Relaxed structures from a DFT study of SiH3N(C(CH3)(NCH(CH3)2))(CH(CH3)2) adsorbed on Co/Si-terminated CoSi2(110)

They can include metastable forms and reference structures, such as a clean host or a free molecule. Learned potentials proposed many of the starting structures, and made any amorphous part.

A slab (C8Co40H20N2Si81), relaxed in rev-vdW-DF2 with the first 72 atoms held:
151
Lattice="13.1029 0 0 -4.3676 12.3535 0 0 0 27.5" pbc="T T F"
Co 0 0 6
Co 6.551 0 6
Si 2.184 0.772 6
Si 8.735 0.772 6
Si 0 2.316 6
Si 6.551 2.316 6
Co 2.184 3.088 6
Co 8.735 3.088 6
Si 4.368 3.861 6
Si 10.919 3.861 6
Si 2.184 5.405 6
Si 8.735 5.405 6
Co -2.184 6.177 6
Co 4.368 6.177 6
Si 0 6.949 6
Si 6.551 6.949 6
Si -2.184 8.493 6
Si 4.368 8.493 6
Co 0 9.265 6
Co 6.552 9.265 6
Si 2.184 10.037 6
Si 8.735 10.037 6
Si 0 11.581 6
Si 6.551 11.581 6
Co 3.276 0 7.891
Co 9.827 0 7.891
Si 5.46 0.772 7.891
Si 12.011 0.772 7.891
Si 3.276 2.316 7.891
Si 9.827 2.316 7.891
Co -1.092 3.088 7.891
Co 5.459 3.088 7.891
Si 1.092 3.861 7.891
Si 7.643 3.861 7.891
Si -1.092 5.405 7.891
Si 5.46 5.405 7.891
Co 1.092 6.177 7.891
Co 7.643 6.177 7.891
Si 3.276 6.949 7.891
Si 9.827 6.949 7.891
Si 1.092 8.493 7.891
Si 7.643 8.493 7.891
Co -3.276 9.265 7.891
Co 3.276 9.265 7.891
Si -1.092 10.037 7.891
Si 5.46 10.037 7.891
Si -3.276 11.581 7.891
Si 3.276 11.581 7.891
Co 0 0 9.783
Co 6.551 0 9.783
Si 2.184 0.772 9.783
Si 8.735 0.772 9.783
Si 0 2.316 9.783
Si 6.551 2.316 9.783
Co 2.184 3.088 9.783
Co 8.735 3.088 9.783
Si 4.368 3.861 9.783
Si 10.919 3.861 9.783
Si 2.184 5.405 9.783
Si 8.735 5.405 9.783
Co -2.184 6.177 9.783
Co 4.368 6.177 9.783
Si 0 6.949 9.783
Si 6.551 6.949 9.783
Si -2.184 8.493 9.783
Si 4.368 8.493 9.783
Co 0 9.265 9.783
Co 6.552 9.265 9.783
Si 2.184 10.037 9.783
Si 8.735 10.037 9.783
Si 0 11.581 9.783
Si 6.551 11.581 9.783
Co 12.004 3.087 11.625
Co 1.082 6.185 11.635
Co -3.276 9.265 11.649
Co 3.306 9.268 11.633
Co -1.092 12.348 11.635
Co 5.458 12.334 11.625
Si 5.471 0.745 11.706
Si 12.026 0.766 11.694
Si 3.256 2.314 11.696
Si 9.814 2.311 11.702
Co 5.466 3.076 11.677
Si 1.097 3.855 11.697
Si 7.66 3.866 11.695
Si -1.105 5.41 11.705
Si 5.437 5.393 11.663
Co 7.631 6.21 11.684
Si 3.278 6.947 11.68
Si 9.848 6.944 11.706
Si 1.102 8.516 11.707
Si 7.631 8.528 11.704
Si -1.071 10.024 11.711
Si 5.496 10.014 11.734
Si -3.284 11.602 11.698
Si 3.261 11.584 11.714
Si 6.59 2.275 13.508
Si -0.044 2.353 13.544
Si 4.319 3.894 13.507
Si 2.169 5.41 13.538
Si 8.749 5.389 13.527
Co 4.365 6.192 13.536
Si 0.029 6.941 13.55
Si 6.501 6.952 13.517
Si 8.799 10.059 13.534
Si -0.02 11.609 13.546
Si 6.518 11.614 13.52
Co 0.001 0.011 13.583
Si 8.784 0.735 13.581
Si 2.22 0.751 13.555
Co 2.164 3.071 13.573
Co 8.745 3.081 13.572
Si 10.96 3.842 13.561
Co -2.175 6.178 13.583
Si -2.187 8.506 13.555
Si 4.345 8.521 13.584
Co 0.024 9.273 13.586
Si 2.26 9.981 13.592
Co 2.186 12.325 13.591
Co 6.596 9.329 13.759
H 7.191 8.109 14.591
H 8.708 12.334 15.816
Si 5.941 9.667 15.991
H -1.12 9.775 16.088
H 5.136 10.896 16.28
H 8.668 7.335 16.385
H 7.012 12.088 16.358
H 5.123 8.512 16.471
H 6.957 6.824 16.571
H -2.455 11.847 16.561
C 8.062 11.957 16.64
C 8.415 10.532 16.996
C 7.858 7.163 17.109
N 7.338 9.644 17.111
C -1.085 10.268 17.073
H -0.208 10.934 17.093
N -3.495 10.122 17.265
C -2.373 11.048 17.33
H 12.623 0.265 17.5
H 8.167 6.342 17.774
H -0.958 9.485 17.836
C 7.594 8.421 17.935
H 5.53 7.927 18.502
H 8.527 8.652 18.466
C -2.314 11.711 18.714
H 2.916 0.037 18.779
H -3.223 12.289 18.935
C 6.483 8.22 18.965
H 6.318 9.14 19.544
H -2.208 10.937 19.49
H 6.775 7.422 19.663

A slab (C8Co40H20N2Si81), relaxed in rev-vdW-DF2 with the first 72 atoms held:
151
Lattice="13.1029 0 0 -4.3676 12.3535 0 0 0 27.5" pbc="T T F"
Co 0 0 6
Co 6.551 0 6
Si 2.184 0.772 6
Si 8.735 0.772 6
Si 0 2.316 6
Si 6.551 2.316 6
Co 2.184 3.088 6
Co 8.735 3.088 6
Si 4.368 3.861 6
Si 10.919 3.861 6
Si 2.184 5.405 6
Si 8.735 5.405 6
Co -2.184 6.177 6
Co 4.368 6.177 6
Si 0 6.949 6
Si 6.551 6.949 6
Si -2.184 8.493 6
Si 4.368 8.493 6
Co 0 9.265 6
Co 6.552 9.265 6
Si 2.184 10.037 6
Si 8.735 10.037 6
Si 0 11.581 6
Si 6.551 11.581 6
Co 3.276 0 7.891
Co 9.827 0 7.891
Si 5.46 0.772 7.891
Si 12.011 0.772 7.891
Si 3.276 2.316 7.891
Si 9.827 2.316 7.891
Co -1.092 3.088 7.891
Co 5.459 3.088 7.891
Si 1.092 3.861 7.891
Si 7.643 3.861 7.891
Si -1.092 5.405 7.891
Si 5.46 5.405 7.891
Co 1.092 6.177 7.891
Co 7.643 6.177 7.891
Si 3.276 6.949 7.891
Si 9.827 6.949 7.891
Si 1.092 8.493 7.891
Si 7.643 8.493 7.891
Co -3.276 9.265 7.891
Co 3.276 9.265 7.891
Si -1.092 10.037 7.891
Si 5.46 10.037 7.891
Si -3.276 11.581 7.891
Si 3.276 11.581 7.891
Co 0 0 9.783
Co 6.551 0 9.783
Si 2.184 0.772 9.783
Si 8.735 0.772 9.783
Si 0 2.316 9.783
Si 6.551 2.316 9.783
Co 2.184 3.088 9.783
Co 8.735 3.088 9.783
Si 4.368 3.861 9.783
Si 10.919 3.861 9.783
Si 2.184 5.405 9.783
Si 8.735 5.405 9.783
Co -2.184 6.177 9.783
Co 4.368 6.177 9.783
Si 0 6.949 9.783
Si 6.551 6.949 9.783
Si -2.184 8.493 9.783
Si 4.368 8.493 9.783
Co 0 9.265 9.783
Co 6.552 9.265 9.783
Si 2.184 10.037 9.783
Si 8.735 10.037 9.783
Si 0 11.581 9.783
Si 6.551 11.581 9.783
Co 9.82 0.001 11.625
Co 12.001 3.098 11.637
Co 1.121 6.177 11.636
Co 7.643 6.181 11.637
Co 3.277 9.245 11.63
Co 9.827 9.26 11.633
Si 5.479 0.777 11.696
Si 12.017 0.768 11.697
Si 3.255 2.309 11.665
Si 9.813 2.323 11.706
Co 5.45 3.118 11.673
Si 1.096 3.858 11.685
Si 7.663 3.858 11.708
Si -1.085 5.428 11.71
Si 5.449 5.436 11.704
Si 3.312 6.922 11.732
Si 9.848 6.935 11.714
Si 1.078 8.493 11.711
Si 7.634 8.515 11.702
Si -1.081 10.01 11.705
Si 5.479 10.032 11.7
Si -3.295 11.579 11.697
Si 3.264 11.577 11.701
Co -1.085 12.343 11.678
Si 2.135 0.804 13.504
Si -0.016 2.324 13.539
Si 6.553 2.305 13.533
Co 2.183 3.102 13.543
Si 4.331 3.844 13.525
Si 6.633 6.967 13.545
Si -2.205 8.523 13.546
Si 4.342 8.507 13.517
Si 0.042 11.538 13.505
Si 6.51 11.622 13.542
Si 8.775 0.757 13.562
Co 8.742 3.093 13.585
Si 10.944 3.851 13.551
Si 2.167 5.432 13.587
Si 8.718 5.423 13.552
Co -2.164 6.184 13.591
Si 0.074 6.893 13.592
Co 0.003 9.235 13.589
Co 6.558 9.275 13.593
Si 2.228 10.001 13.576
Si 8.776 10.017 13.559
Co 2.197 12.345 13.572
Co 8.716 12.338 13.574
Co 4.422 6.228 13.745
H 5.007 5.022 14.592
H 6.488 9.152 15.895
Si 3.887 6.653 15.996
H 9.947 6.75 15.974
H 6.711 4.204 16.06
H 4.773 9.68 16.11
H 2.989 7.812 16.275
H 3.187 5.446 16.551
C 5.707 9.435 16.637
H 5.082 4.408 16.773
C 6.147 4.633 16.904
H 8.672 4.802 16.885
C 10.01 6.476 17.042
N 5.312 6.968 17.028
C 6.425 6.112 17.057
H 6.058 10.354 17.134
H 10.905 5.853 17.188
N 7.596 6.605 17.276
C 8.748 5.736 17.482
H 10.125 7.411 17.613
C 5.52 8.309 17.651
H 6.479 4.107 17.812
H 6.469 8.205 18.194
H 3.442 8.798 18.167
C 4.412 8.629 18.655
C 8.852 5.359 18.966
H 9.73 4.719 19.143
H 4.674 9.544 19.208
H 7.959 4.821 19.315
H 4.3 7.81 19.379
H 8.956 6.271 19.573

A slab (C8Co40H20N2Si81), relaxed in rev-vdW-DF2 with the first 72 atoms held:
151
Lattice="13.1029 0 0 -4.3676 12.3535 0 0 0 27.5" pbc="T T F"
Co 0 0 6
Co 6.551 0 6
Si 2.184 0.772 6
Si 8.735 0.772 6
Si 0 2.316 6
Si 6.551 2.316 6
Co 2.184 3.088 6
Co 8.735 3.088 6
Si 4.368 3.861 6
Si 10.919 3.861 6
Si 2.184 5.405 6
Si 8.735 5.405 6
Co -2.184 6.177 6
Co 4.368 6.177 6
Si 0 6.949 6
Si 6.551 6.949 6
Si -2.184 8.493 6
Si 4.368 8.493 6
Co 0 9.265 6
Co 6.552 9.265 6
Si 2.184 10.037 6
Si 8.735 10.037 6
Si 0 11.581 6
Si 6.551 11.581 6
Co 3.276 0 7.891
Co 9.827 0 7.891
Si 5.46 0.772 7.891
Si 12.011 0.772 7.891
Si 3.276 2.316 7.891
Si 9.827 2.316 7.891
Co -1.092 3.088 7.891
Co 5.459 3.088 7.891
Si 1.092 3.861 7.891
Si 7.643 3.861 7.891
Si -1.092 5.405 7.891
Si 5.46 5.405 7.891
Co 1.092 6.177 7.891
Co 7.643 6.177 7.891
Si 3.276 6.949 7.891
Si 9.827 6.949 7.891
Si 1.092 8.493 7.891
Si 7.643 8.493 7.891
Co -3.276 9.265 7.891
Co 3.276 9.265 7.891
Si -1.092 10.037 7.891
Si 5.46 10.037 7.891
Si -3.276 11.581 7.891
Si 3.276 11.581 7.891
Co 0 0 9.783
Co 6.551 0 9.783
Si 2.184 0.772 9.783
Si 8.735 0.772 9.783
Si 0 2.316 9.783
Si 6.551 2.316 9.783
Co 2.184 3.088 9.783
Co 8.735 3.088 9.783
Si 4.368 3.861 9.783
Si 10.919 3.861 9.783
Si 2.184 5.405 9.783
Si 8.735 5.405 9.783
Co -2.184 6.177 9.783
Co 4.368 6.177 9.783
Si 0 6.949 9.783
Si 6.551 6.949 9.783
Si -2.184 8.493 9.783
Si 4.368 8.493 9.783
Co 0 9.265 9.783
Co 6.552 9.265 9.783
Si 2.184 10.037 9.783
Si 8.735 10.037 9.783
Si 0 11.581 9.783
Si 6.551 11.581 9.783
Co 3.274 0.002 11.633
Co 5.464 3.088 11.62
Co 12.008 3.091 11.645
Co 7.647 6.171 11.625
Co -3.275 9.263 11.634
Co 9.826 0.01 11.682
Si 5.469 0.77 11.696
Si 12.031 0.773 11.698
Si 3.267 2.329 11.701
Si 9.811 2.348 11.718
Si 1.103 3.846 11.704
Si 7.66 3.847 11.724
Si -1.108 5.414 11.702
Si 5.453 5.41 11.699
Co 1.091 6.174 11.656
Si 3.287 6.934 11.697
Si 9.839 6.938 11.702
Si 1.076 8.498 11.699
Si 7.635 8.493 11.695
Co 3.276 9.263 11.667
Si -1.083 10.029 11.698
Si 5.471 10.028 11.693
Si -3.286 11.587 11.697
Si 3.256 11.586 11.692
Si 2.21 0.759 13.536
Si 8.679 0.802 13.483
Si 4.401 3.824 13.54
Si 10.944 3.854 13.55
Si 2.185 5.407 13.538
Si -0.004 6.944 13.537
Si -2.214 8.505 13.548
Si 4.39 8.471 13.522
Si 2.165 10.055 13.527
Si 6.596 11.55 13.506
Si -0.028 11.593 13.536
Co 0.013 0.006 13.578
Co 6.537 0.01 13.578
Si -0.016 2.331 13.558
Si 6.491 2.345 13.57
Co 2.186 3.087 13.587
Co 8.729 3.108 13.634
Si 8.701 5.454 13.552
Co 4.37 6.163 13.575
Co 10.913 6.175 13.586
Si 6.587 6.92 13.554
Co -0.01 9.262 13.578
Co 6.56 9.255 13.571
Si 8.768 10.022 13.551
H 8.697 3.025 15.607
H 7.13 4.639 15.956
H 5.388 4.679 16.231
H 3.638 0.586 16.321
H 9.302 0.652 16.262
H 10.708 1.761 16.306
H 2.875 3.386 16.597
C 8.786 2.714 16.725
C 6.351 4.434 16.702
C 9.741 1.522 16.774
H 6.049 0.563 17.102
C 6.423 2.993 17.147
H 10.416 4.099 17.086
N 7.497 2.275 17.18
C 3.931 0.275 17.336
H -0.305 11.536 17.32
H 8.82 4.83 17.355
N 5.222 2.404 17.528
C 9.401 3.907 17.464
H 6.498 5.119 17.552
C 5.244 0.932 17.759
H 9.91 1.238 17.825
Si 3.735 3.306 17.821
H 3.102 0.493 18.026
H 4.063 4.682 18.28
H 9.473 3.667 18.537
H 2.985 2.611 18.899
C 5.619 0.602 19.202
H 1.336 11.867 19.335
H 6.585 1.058 19.457
H 4.852 0.971 19.901

A slab (C8Co40H20N2Si81), relaxed in rev-vdW-DF2 with the first 72 atoms held:
151
Lattice="13.1029 0 0 -4.3676 12.3535 0 0 0 27.5" pbc="T T F"
Co 0 0 6
Co 6.551 0 6
Si 2.184 0.772 6
Si 8.735 0.772 6
Si 0 2.316 6
Si 6.551 2.316 6
Co 2.184 3.088 6
Co 8.735 3.088 6
Si 4.368 3.861 6
Si 10.919 3.861 6
Si 2.184 5.405 6
Si 8.735 5.405 6
Co -2.184 6.177 6
Co 4.368 6.177 6
Si 0 6.949 6
Si 6.551 6.949 6
Si -2.184 8.493 6
Si 4.368 8.493 6
Co 0 9.265 6
Co 6.552 9.265 6
Si 2.184 10.037 6
Si 8.735 10.037 6
Si 0 11.581 6
Si 6.551 11.581 6
Co 3.276 0 7.891
Co 9.827 0 7.891
Si 5.46 0.772 7.891
Si 12.011 0.772 7.891
Si 3.276 2.316 7.891
Si 9.827 2.316 7.891
Co -1.092 3.088 7.891
Co 5.459 3.088 7.891
Si 1.092 3.861 7.891
Si 7.643 3.861 7.891
Si -1.092 5.405 7.891
Si 5.46 5.405 7.891
Co 1.092 6.177 7.891
Co 7.643 6.177 7.891
Si 3.276 6.949 7.891
Si 9.827 6.949 7.891
Si 1.092 8.493 7.891
Si 7.643 8.493 7.891
Co -3.276 9.265 7.891
Co 3.276 9.265 7.891
Si -1.092 10.037 7.891
Si 5.46 10.037 7.891
Si -3.276 11.581 7.891
Si 3.276 11.581 7.891
Co 0 0 9.783
Co 6.551 0 9.783
Si 2.184 0.772 9.783
Si 8.735 0.772 9.783
Si 0 2.316 9.783
Si 6.551 2.316 9.783
Co 2.184 3.088 9.783
Co 8.735 3.088 9.783
Si 4.368 3.861 9.783
Si 10.919 3.861 9.783
Si 2.184 5.405 9.783
Si 8.735 5.405 9.783
Co -2.184 6.177 9.783
Co 4.368 6.177 9.783
Si 0 6.949 9.783
Si 6.551 6.949 9.783
Si -2.184 8.493 9.783
Si 4.368 8.493 9.783
Co 0 9.265 9.783
Co 6.552 9.265 9.783
Si 2.184 10.037 9.783
Si 8.735 10.037 9.783
Si 0 11.581 9.783
Si 6.551 11.581 9.783
Co 3.295 0.006 11.63
Co 5.468 3.062 11.635
Co 1.097 6.179 11.633
Co 7.631 6.183 11.636
Co -3.278 9.272 11.625
Co 3.272 9.265 11.639
Co 9.796 -0.001 11.674
Si 5.496 0.747 11.731
Si 12.013 0.753 11.696
Si 3.271 2.329 11.711
Si 9.828 2.339 11.665
Co -1.08 3.086 11.678
Si 1.121 3.859 11.705
Si 7.647 3.858 11.685
Si -1.096 5.424 11.697
Si 5.441 5.391 11.709
Si 3.296 6.934 11.713
Si 9.834 6.945 11.697
Si 1.068 8.495 11.702
Si 7.632 8.504 11.706
Si -1.08 10.021 11.699
Si 5.469 10.019 11.708
Si -3.275 11.594 11.701
Si 3.243 11.582 11.704
Si 8.738 0.814 13.524
Si 0.054 2.292 13.505
Co 8.722 3.086 13.543
Si 10.873 3.896 13.504
Si 2.151 5.415 13.546
Si 8.723 5.418 13.539
Si -2.236 8.519 13.542
Si 2.193 9.957 13.545
Si -0.022 11.601 13.516
Si 6.563 11.583 13.532
Si 2.232 0.743 13.575
Si 6.52 2.325 13.586
Co 2.213 3.095 13.589
Si 4.445 3.81 13.592
Co -2.175 6.199 13.574
Co 4.368 6.156 13.591
Si 0.032 6.918 13.558
Si 6.57 6.928 13.552
Si 4.346 8.503 13.551
Co -0.007 9.256 13.592
Co 6.55 9.258 13.585
Si 8.764 10.004 13.562
Co -4.356 12.344 13.572
Co 2.153 12.288 13.744
H 3.483 12.139 14.592
H 0.09 9.371 15.907
Si 5.941 0.31 15.992
H 3.488 6.917 15.98
H -0.982 10.81 16.114
H 4.828 10.818 16.06
H 4.549 0.77 16.269
H 6.846 1.374 16.542
C -0.437 10.014 16.646
H 4.09 12.288 16.763
H 4.913 8.768 16.875
C 4.234 11.21 16.901
C 3.777 6.951 17.045
N 1.754 11.218 17.028
H -1.185 9.38 17.147
C 2.932 10.454 17.055
H 4.663 6.314 17.186
N 2.857 9.186 17.275
C 4.06 8.389 17.478
H 2.939 6.534 17.625
C 0.56 10.576 17.655
H 4.839 11.078 17.811
H 3.77 0.019 18.159
H 0.977 9.72 18.204
C -0.112 11.518 18.653
C 4.459 8.421 18.961
H 5.354 7.805 19.135
H -0.886 10.97 19.21
H 4.672 9.443 19.305
H 0.622 11.905 19.374
H 3.636 8.022 19.573
